Relaxed structures: P63/mmc C(0001) on R-3c Ti2O3(0001)

13 cells of C(0001) on 3 of Ti2O3(0001), with [7-5-20] along [10-10]; the film is strained by −0.4% and −0.4% in the plane and +0.3% along its normal. The learned potential PET-MAD placed the film on the substrate, for up to three pairs of terminations. DFT then relaxed up to 6 Å on each side of the interface, with the rest of the substrate held and the rest of the film rigid, and the same atoms of each slab alone.

The strained slab of P63/mmc C(0001) alone (C104), relaxed in r2SCAN+rVV10:
104
Lattice="0 8.8162 0 -7.635 -4.4081 0 0 0 24" pbc="T T F"
C -5.813 -3.014 6.978
C -7.181 -2.674 6.981
C -4.831 -1.995 6.978
C -7.576 -1.32 6.981
C -2.483 -1.317 6.982
C -5.226 -0.641 6.983
C -6.595 -0.3 6.982
C -2.878 0.037 6.978
C -4.246 0.381 6.98
C -0.528 0.716 6.98
C -6.987 1.054 6.978
C -1.896 1.056 6.98
C -4.64 1.735 6.979
C -6.008 2.076 6.98
C -2.29 2.41 6.981
C -3.658 2.754 6.982
C -6.401 3.429 6.981
C -1.309 3.43 6.979
C -4.052 4.108 6.98
C -5.42 4.449 6.982
C -1.703 4.784 6.981
C -3.07 5.126 6.981
C -0.721 5.804 6.98
C -3.464 6.479 6.98
C -1.115 7.158 6.981
C -0.134 8.178 6.98
C -7.263 -2.692 10.353
C -4.916 -2.012 10.354
C -6.284 -1.67 10.355
C -2.563 -1.336 10.354
C -3.932 -0.995 10.355
C -6.678 -0.316 10.354
C -1.583 -0.315 10.355
C -4.327 0.359 10.353
C -5.695 0.702 10.355
C -1.977 1.039 10.354
C -3.345 1.377 10.355
C -6.089 2.056 10.355
C -0.996 2.058 10.355
C -7.457 2.397 10.353
C -3.74 2.73 10.353
C -5.108 3.075 10.355
C -1.393 3.411 10.355
C -2.761 3.753 10.354
C -5.501 4.43 10.354
C -0.412 4.43 10.354
C -6.869 4.771 10.356
C -3.154 5.108 10.355
C -4.522 5.45 10.356
C -0.803 5.786 10.356
C -2.171 6.126 10.354
C -0.215 8.16 10.355
C -5.794 -3.017 13.73
C -7.165 -2.677 13.73
C -4.815 -1.999 13.73
C -7.556 -1.321 13.73
C -2.466 -1.321 13.73
C -5.207 -0.643 13.73
C -6.577 -0.304 13.73
C -2.857 0.035 13.73
C -4.228 0.374 13.73
C -0.508 0.713 13.73
C -6.968 1.052 13.73
C -1.879 1.052 13.73
C -4.619 1.73 13.73
C -5.99 2.07 13.73
C -2.27 2.409 13.73
C -3.641 2.748 13.73
C -6.381 3.426 13.73
C -1.292 3.426 13.73
C -4.032 4.104 13.73
C -5.403 4.443 13.73
C -1.683 4.782 13.73
C -3.053 5.122 13.73
C -0.704 5.8 13.73
C -3.445 6.478 13.73
C -1.095 7.156 13.73
C -0.117 8.173 13.73
C -7.15 -2.677 17.243
C -4.801 -1.999 17.243
C -6.172 -1.66 17.242
C -2.452 -1.321 17.243
C -3.822 -0.982 17.242
C -6.563 -0.304 17.243
C -1.473 -0.304 17.242
C -4.214 0.374 17.243
C -5.585 0.714 17.242
C -1.865 1.052 17.243
C -3.235 1.392 17.242
C -5.976 2.07 17.243
C -0.886 2.07 17.242
C -7.346 2.409 17.242
C -3.627 2.748 17.243
C -4.997 3.087 17.242
C -1.277 3.426 17.243
C -2.648 3.765 17.242
C -5.388 4.443 17.243
C -0.299 4.444 17.242
C -6.759 4.783 17.242
C -3.039 5.122 17.243
C -4.41 5.461 17.242
C -0.69 5.8 17.243
C -2.061 6.139 17.242
C -0.103 8.173 17.243
